Relaxed structures: Pnma SrCaSn(100) on P63/mmc MoTe2(0001)

2 cells of SrCaSn(100) on 9 of MoTe2(0001), with [010] along [11-20]; the film is strained by +3.5% and −4.1% in the plane and +0.5% along its normal. The learned potential PET-MAD placed the film on the substrate, for up to three pairs of terminations. DFT then relaxed up to 6 Å on each side of the interface, with the rest of the substrate held and the rest of the film rigid, and the same atoms of each slab alone.

The interface (24 Ca, 36 Mo, 24 Sn, 24 Sr and 72 Te atoms), relaxed in r2SCAN+rVV10:
180
Lattice="10.6375 0 0 -5.3187 9.2123 0 0 0 67.2" pbc="T T F"
Te 1.768 1.024 7.612
Te 5.314 1.024 7.612
Te 8.86 1.024 7.612
Te -0.005 4.094 7.612
Te 3.541 4.094 7.612
Te 7.087 4.094 7.612
Te -1.778 7.165 7.612
Te 1.768 7.165 7.612
Te 5.314 7.165 7.612
Mo -0.007 2.048 9.402
Mo 3.539 2.048 9.402
Mo 7.085 2.048 9.402
Mo -1.78 5.119 9.402
Mo 1.766 5.119 9.402
Mo 5.312 5.119 9.402
Mo -3.553 8.19 9.402
Mo -0.007 8.19 9.402
Mo 3.539 8.19 9.402
Te 1.767 1.024 11.196
Te 5.313 1.024 11.196
Te 8.859 1.024 11.196
Te -0.006 4.094 11.196
Te 3.54 4.094 11.196
Te 7.086 4.094 11.196
Te -1.779 7.165 11.196
Te 1.767 7.165 11.196
Te 5.313 7.165 11.196
Te 0 2.047 14.674
Te 3.546 2.047 14.674
Te 7.092 2.047 14.674
Te -1.773 5.118 14.674
Te 1.773 5.118 14.674
Te 5.319 5.118 14.674
Te -3.546 8.189 14.674
Te 0 8.189 14.674
Te 3.546 8.189 14.674
Mo 1.773 1.024 16.469
Mo 5.319 1.024 16.469
Mo 8.865 1.024 16.469
Mo 0 4.094 16.469
Mo 3.546 4.094 16.469
Mo 7.092 4.094 16.469
Mo -1.773 7.165 16.469
Mo 1.773 7.165 16.469
Mo 5.319 7.165 16.469
Te 0 2.047 18.264
Te 3.546 2.047 18.264
Te 7.092 2.047 18.264
Te -1.773 5.118 18.264
Te 1.773 5.118 18.264
Te 5.319 5.118 18.264
Te -3.546 8.189 18.264
Te 0 8.189 18.264
Te 3.546 8.189 18.264
Te 1.773 1.024 21.793
Te 5.319 1.024 21.793
Te 8.865 1.024 21.793
Te 0 4.094 21.793
Te 3.546 4.094 21.793
Te 7.092 4.094 21.793
Te -1.773 7.165 21.793
Te 1.773 7.165 21.793
Te 5.319 7.165 21.793
Mo 0 2.047 23.589
Mo 3.546 2.047 23.589
Mo 7.092 2.047 23.589
Mo -1.773 5.118 23.589
Mo 1.773 5.118 23.589
Mo 5.319 5.118 23.589
Mo -3.546 8.189 23.589
Mo 0 8.189 23.589
Mo 3.546 8.189 23.589
Te 1.773 1.024 25.384
Te 5.319 1.024 25.384
Te 8.865 1.024 25.384
Te 0 4.094 25.384
Te 3.546 4.094 25.384
Te 7.092 4.094 25.384
Te -1.773 7.165 25.384
Te 1.773 7.165 25.384
Te 5.319 7.165 25.384
Te 0.007 2.076 28.828
Te 3.551 2.076 28.826
Te 7.098 2.069 28.937
Te -1.781 5.154 28.874
Te 1.778 5.168 28.894
Te 5.34 5.154 28.873
Te -3.538 8.209 28.917
Te -0.009 8.23 28.851
Te 3.568 8.231 28.853
Mo 1.781 1.106 30.641
Mo -0.036 4.088 30.648
Mo 3.596 4.087 30.646
Mo 5.247 1.029 30.677
Mo 8.948 1.03 30.679
Mo 7.097 4.163 30.7
Mo -1.723 7.187 30.692
Mo 5.284 7.186 30.691
Mo 1.778 7.287 30.656
Te 1.781 5.189 32.339
Te 7.097 2.018 32.416
Te -3.539 8.238 32.432
Te 0.031 2.082 32.488
Te 3.526 2.084 32.487
Te -1.738 5.154 32.495
Te 5.295 5.155 32.492
Te 0.015 8.232 32.515
Te 3.545 8.232 32.515
Sr 7.084 3.875 35.126
Sr 1.749 3.697 35.208
Ca 1.76 9.186 35.522
Ca -3.566 9.132 35.645
Sn -0.929 1.895 36.504
Sn 4.439 1.893 36.496
Sn 1.758 6.476 37.092
Sn -3.561 6.476 37.159
Ca -0.896 4.925 37.637
Ca 4.412 4.924 37.632
Sr -0.882 8.445 38.63
Sr 4.396 8.444 38.633
Sr 1.757 2.577 39.012
Sr 7.076 2.58 38.975
Ca -3.56 6.218 40.244
Ca 1.758 6.216 40.216
Sn -0.9 4.587 40.855
Sn 4.419 4.587 40.855
Sn -3.557 9.194 41.175
Sn 1.761 9.194 41.175
Ca -0.906 1.61 41.856
Ca 4.413 1.61 41.856
Sr -0.903 7.231 42.975
Sr 4.416 7.231 42.975
Sr 1.749 3.835 43.285
Sr 7.068 3.835 43.285
Ca 1.754 0.242 44.403
Ca 7.073 0.242 44.403
Sn -0.91 1.871 45.081
Sn 4.409 1.871 45.081
Sn -3.572 6.479 45.406
Sn 1.747 6.479 45.406
Ca -0.907 4.85 46.084
Ca 4.412 4.85 46.084
Sr -0.911 8.441 47.203
Sr 4.408 8.441 47.203
Sr 1.756 2.622 47.511
Sr 7.075 2.622 47.511
Ca -3.566 6.216 48.631
Ca 1.753 6.216 48.631
Sn -0.9 4.587 49.311
Sn 4.419 4.587 49.311
Sn -3.557 9.194 49.632
Sn 1.761 9.194 49.632
Ca -0.906 1.61 50.313
Ca 4.413 1.61 50.313
Sr -0.903 7.231 51.432
Sr 4.416 7.231 51.432
Sr 1.749 3.835 51.742
Sr 7.068 3.835 51.742
Ca 1.754 0.242 52.86
Ca 7.073 0.242 52.86
Sn -0.91 1.871 53.537
Sn 4.409 1.871 53.537
Sn -3.572 6.479 53.863
Sn 1.747 6.479 53.863
Ca -0.912 4.852 54.474
Ca 4.406 4.852 54.474
Sr -0.915 8.435 55.672
Sr 4.404 8.435 55.672
Sr 1.748 2.627 56.031
Sr 7.067 2.627 56.031
Ca 1.744 6.155 57.08
Ca 7.063 6.155 57.08
Sn -0.917 4.638 57.59
Sn 4.401 4.638 57.59
Sn -3.57 9.17 58.354
Sn 1.749 9.17 58.354
Ca -0.915 1.885 58.883
Ca 4.403 1.885 58.883
Sr -0.91 7.267 59.579
Sr 4.408 7.267 59.579

The strained slab of Pnma SrCaSn(100) alone (24 Ca, 24 Sn and 24 Sr atoms), relaxed in r2SCAN+rVV10:
72
Lattice="10.6375 0 0 -5.3187 9.2123 0 0 0 38.4" pbc="T T F"
Sr 1.755 3.787 6.985
Sr 7.073 3.786 6.985
Ca 1.755 0 7.666
Ca 7.074 -0.001 7.665
Sn -0.905 1.918 8.216
Sn 4.413 1.918 8.215
Sn -3.562 6.438 8.933
Sn 1.757 6.438 8.933
Ca -0.904 4.931 9.465
Ca 4.415 4.931 9.465
Sr -0.904 8.463 10.515
Sr 4.415 8.463 10.515
Sr 1.756 2.662 10.898
Sr 7.075 2.662 10.898
Ca -3.564 6.245 12.06
Ca 1.755 6.245 12.06
Sn -0.903 4.61 12.695
Sn 4.416 4.61 12.695
Sn 1.758 0.005 13.016
Sn 7.077 0.005 13.016
Ca -0.909 1.633 13.697
Ca 4.409 1.633 13.697
Sr -0.906 7.254 14.815
Sr 4.412 7.254 14.815
Sr 1.746 3.858 15.126
Sr 7.065 3.858 15.126
Ca 1.751 0.265 16.243
Ca 7.069 0.265 16.243
Sn -0.914 1.894 16.921
Sn 4.405 1.894 16.921
Sn -3.575 6.502 17.247
Sn 1.743 6.502 17.247
Ca -0.91 4.873 17.924
Ca 4.408 4.873 17.924
Sr -0.914 8.464 19.044
Sr 4.404 8.464 19.044
Sr 1.753 2.645 19.351
Sr 7.071 2.645 19.351
Ca -3.569 6.24 20.471
Ca 1.749 6.24 20.471
Sn -0.903 4.61 21.152
Sn 4.416 4.61 21.152
Sn 1.758 0.005 21.472
Sn 7.077 0.005 21.472
Ca -0.909 1.633 22.154
Ca 4.409 1.633 22.154
Sr -0.906 7.254 23.272
Sr 4.412 7.254 23.272
Sr 1.746 3.858 23.582
Sr 7.065 3.858 23.582
Ca 1.751 0.265 24.7
Ca 7.069 0.265 24.7
Sn -0.914 1.894 25.378
Sn 4.405 1.894 25.378
Sn -3.575 6.502 25.704
Sn 1.743 6.502 25.704
Ca -0.916 4.875 26.315
Ca 4.403 4.875 26.315
Sr -0.918 8.458 27.512
Sr 4.4 8.458 27.512
Sr 1.745 2.65 27.872
Sr 7.063 2.65 27.872
Ca 1.741 6.179 28.92
Ca 7.06 6.179 28.92
Sn -0.921 4.661 29.43
Sn 4.398 4.661 29.43
Sn -3.573 9.193 30.195
Sn 1.745 9.193 30.195
Ca -0.919 1.908 30.723
Ca 4.4 1.908 30.723
Sr -0.914 7.29 31.419
Sr 4.405 7.29 31.419
